Relaxed surfaces of Co4GeSi7 (P-43m)

Miller indices refer to the conventional cell with roughly a = 5.4 Å. A slab's termination, or an adsorbate's site, needn't be the most stable one. Unless it was free, the lattice is the bulk crystal's, which may come from another functional.

A (111) slab (12 Co, 3 Ge and 21 Si atoms), relaxed in r2SCAN with the first 20 atoms held:
36
Lattice="7.5618 0 0 3.7809 6.5487 0 0 0 21.7378" pbc="T T F"
Si 0 0 5.897
Si 5.699 3.29 5.856
Si 9.424 3.29 5.856
Si 7.562 6.517 5.856
Co 1.869 1.079 6.526
Co 5.692 1.079 6.526
Co 3.781 4.39 6.526
Co 7.562 4.366 6.537
Ge 3.781 2.183 7.301
Si 7.562 2.19 7.309
Si 5.677 5.454 7.309
Si 9.446 5.454 7.309
Si 1.89 1.091 8.847
Si 5.671 1.091 8.847
Si 3.781 4.366 8.847
Si 7.562 4.366 8.847
Co 3.781 2.183 9.648
Co 7.562 2.211 9.609
Co 5.696 5.443 9.609
Co 9.428 5.443 9.609
Ge 0 0 10.415
Si 3.781 0 10.416
Si 1.891 3.274 10.416
Si 5.671 3.274 10.416
Si 3.781 2.183 11.941
Si 7.562 2.212 11.947
Si 5.697 5.443 11.947
Si 9.427 5.443 11.947
Co 0 0 12.748
Co 3.781 0.022 12.709
Co 1.91 3.263 12.709
Co 5.652 3.263 12.709
Si 1.882 1.087 13.348
Si 5.679 1.087 13.348
Si 3.781 4.375 13.348
Ge 7.562 4.366 13.602

A (111) slab with C added as an adsorbate (1 C, 12 Co, 3 Ge and 21 Si atoms), relaxed in r2SCAN with the first 20 atoms held:
37
Lattice="7.5618 0 0 3.7809 6.5487 0 0 0 21.7378" pbc="T T F"
Ge 7.562 4.366 5.65
Si 1.882 1.087 5.911
Si 5.68 1.087 5.911
Si 3.781 4.376 5.911
Co 0 0 6.51
Co 3.781 0.022 6.544
Co 1.909 3.263 6.544
Co 5.653 3.263 6.544
Si 3.781 2.183 7.305
Si 7.562 2.213 7.299
Si 5.697 5.442 7.299
Si 9.426 5.442 7.299
Ge 0 0 8.847
Si 3.781 0 8.847
Si 1.89 3.274 8.847
Si 5.671 3.274 8.847
Co 3.781 2.183 9.589
Co 7.562 2.211 9.629
Co 5.696 5.443 9.629
Co 9.428 5.443 9.629
Si 1.886 1.079 10.416
Si 5.645 1.127 10.385
Si 3.792 4.359 10.394
Si 7.577 4.36 10.399
Si 7.537 2.096 11.883
Ge 3.685 2.155 11.935
Si 5.748 5.341 11.939
Si 9.435 5.559 11.863
Co 5.623 1.101 12.744
Co 1.832 0.897 12.752
Co 7.736 4.274 12.768
Co 3.786 4.392 12.779
C 9.613 4.132 13.122
Si 5.751 3.284 13.332
Si 7.466 0.017 13.377
Si 7.559 6.476 13.354
Si 8.89 2.687 13.943

A (111) slab with C added as an adsorbate (1 C, 12 Co, 3 Ge and 21 Si atoms), relaxed in r2SCAN with the first 20 atoms held:
37
Lattice="7.5618 0 0 3.7809 6.5487 0 0 0 21.7378" pbc="T T F"
Si 0 0 5.897
Si 5.699 3.29 5.856
Si 9.424 3.29 5.856
Si 7.562 6.517 5.856
Co 1.869 1.079 6.526
Co 5.692 1.079 6.526
Co 3.781 4.39 6.526
Co 7.562 4.366 6.537
Ge 3.781 2.183 7.301
Si 7.562 2.19 7.309
Si 5.677 5.454 7.309
Si 9.446 5.454 7.309
Si 1.89 1.091 8.847
Si 5.671 1.091 8.847
Si 3.781 4.366 8.847
Si 7.562 4.366 8.847
Co 3.781 2.183 9.648
Co 7.562 2.211 9.609
Co 5.696 5.443 9.609
Co 9.428 5.443 9.609
Si 3.805 0.032 10.382
Si 5.668 3.264 10.392
Si 9.444 3.269 10.41
Ge 3.781 6.539 10.42
Si 3.7 2.206 11.913
Si 9.353 5.411 11.898
Si 5.791 5.509 11.855
Si 7.477 2.111 11.959
Co 3.774 0.067 12.724
Co 5.61 3.247 12.749
Co 9.299 3.192 12.708
Co 3.797 6.367 12.837
C 4.658 4.709 13.123
Si 5.694 1.043 13.301
Si 1.859 1.069 13.302
Ge 7.52 4.441 13.584
Si 3.048 4.465 13.888

A (111) slab (12 Co, 3 Ge and 21 Si atoms), relaxed in r2SCAN with the first 20 atoms held:
36
Lattice="7.5618 0 0 3.7809 6.5487 0 0 0 21.7378" pbc="T T F"
Ge 7.562 4.366 5.65
Si 1.882 1.087 5.911
Si 5.68 1.087 5.911
Si 3.781 4.376 5.911
Co 0 0 6.51
Co 3.781 0.022 6.544
Co 1.909 3.263 6.544
Co 5.653 3.263 6.544
Si 3.781 2.183 7.305
Si 7.562 2.213 7.299
Si 5.697 5.442 7.299
Si 9.426 5.442 7.299
Ge 0 0 8.847
Si 3.781 0 8.847
Si 1.89 3.274 8.847
Si 5.671 3.274 8.847
Co 3.781 2.183 9.589
Co 7.562 2.211 9.629
Co 5.696 5.443 9.629
Co 9.428 5.443 9.629
Si 1.893 1.092 10.391
Si 5.668 1.092 10.383
Si 3.781 4.364 10.389
Si 7.562 4.366 10.419
Ge 3.781 2.186 11.944
Si 7.564 2.191 11.935
Si 5.679 5.454 11.934
Si 9.448 5.453 11.936
Co 1.872 1.08 12.709
Co 5.693 1.081 12.698
Co 3.783 4.392 12.708
Co 7.564 4.368 12.718
Si 0 0.002 13.328
Si 5.699 3.289 13.372
Si 9.427 3.29 13.38
Si 7.564 6.52 13.372

A (111) slab with CH3 added as an adsorbate (1 C, 12 Co, 3 Ge, 3 H and 21 Si atoms), relaxed in r2SCAN with the first 20 atoms held:
40
Lattice="7.5618 0 0 3.7809 6.5487 0 0 0 21.7378" pbc="T T F"
Ge 7.562 4.366 5.65
Si 1.882 1.087 5.911
Si 5.68 1.087 5.911
Si 3.781 4.376 5.911
Co 0 0 6.51
Co 3.781 0.022 6.544
Co 1.909 3.263 6.544
Co 5.653 3.263 6.544
Si 3.781 2.183 7.305
Si 7.562 2.213 7.299
Si 5.697 5.442 7.299
Si 9.426 5.442 7.299
Ge 0 0 8.847
Si 3.781 0 8.847
Si 1.89 3.274 8.847
Si 5.671 3.274 8.847
Co 3.781 2.183 9.589
Co 7.562 2.211 9.629
Co 5.696 5.443 9.629
Co 9.428 5.443 9.629
Si 1.894 1.095 10.32
Si 3.78 4.361 10.32
Si 7.562 4.366 10.339
Si 5.667 1.094 10.383
Si 5.665 5.463 11.896
Ge 3.762 2.195 11.968
Si 7.548 2.201 11.952
Si 9.431 5.462 11.952
Co 1.851 1.074 12.608
Co 3.778 4.41 12.609
Co 7.537 4.382 12.611
Co 5.675 1.09 12.732
Si 0.003 0 13.248
Si 5.684 3.327 13.298
Si 7.523 6.514 13.298
Si 9.405 3.303 13.372
C 1.895 3.271 15.262
H 2.794 2.756 15.6
H 8.577 2.752 15.641
H 9.461 4.293 15.642

A (111) slab with CH3 added as an adsorbate (1 C, 12 Co, 3 Ge, 3 H and 21 Si atoms), relaxed in r2SCAN with the first 20 atoms held:
40
Lattice="7.5618 0 0 3.7809 6.5487 0 0 0 21.7378" pbc="T T F"
Si 0 0 5.897
Si 5.699 3.29 5.856
Si 9.424 3.29 5.856
Si 7.562 6.517 5.856
Co 1.869 1.079 6.526
Co 5.692 1.079 6.526
Co 3.781 4.39 6.526
Co 7.562 4.366 6.537
Ge 3.781 2.183 7.301
Si 7.562 2.19 7.309
Si 5.677 5.454 7.309
Si 9.446 5.454 7.309
Si 1.89 1.091 8.847
Si 5.671 1.091 8.847
Si 3.781 4.366 8.847
Si 7.562 4.366 8.847
Co 3.781 2.183 9.648
Co 7.562 2.211 9.609
Co 5.696 5.443 9.609
Co 9.428 5.443 9.609
Si 3.782 0.003 10.329
Ge 7.561 0.001 10.324
Si 5.67 3.272 10.327
Si 1.893 3.272 10.389
Si 5.696 5.442 11.909
Si 3.795 2.172 11.951
Si 7.562 2.206 11.97
Si 9.43 5.445 11.969
Co 3.771 0.009 12.597
Co 5.657 3.276 12.594
Co 3.795 6.539 12.632
Co 1.921 3.255 12.713
Si 1.887 1.059 13.226
Si 3.805 4.382 13.222
Si 5.68 1.085 13.348
Ge 7.541 4.376 13.518
C 5.662 1.101 15.241
H 5.658 0.078 15.617
H 4.771 1.618 15.6
H 6.548 1.616 15.613
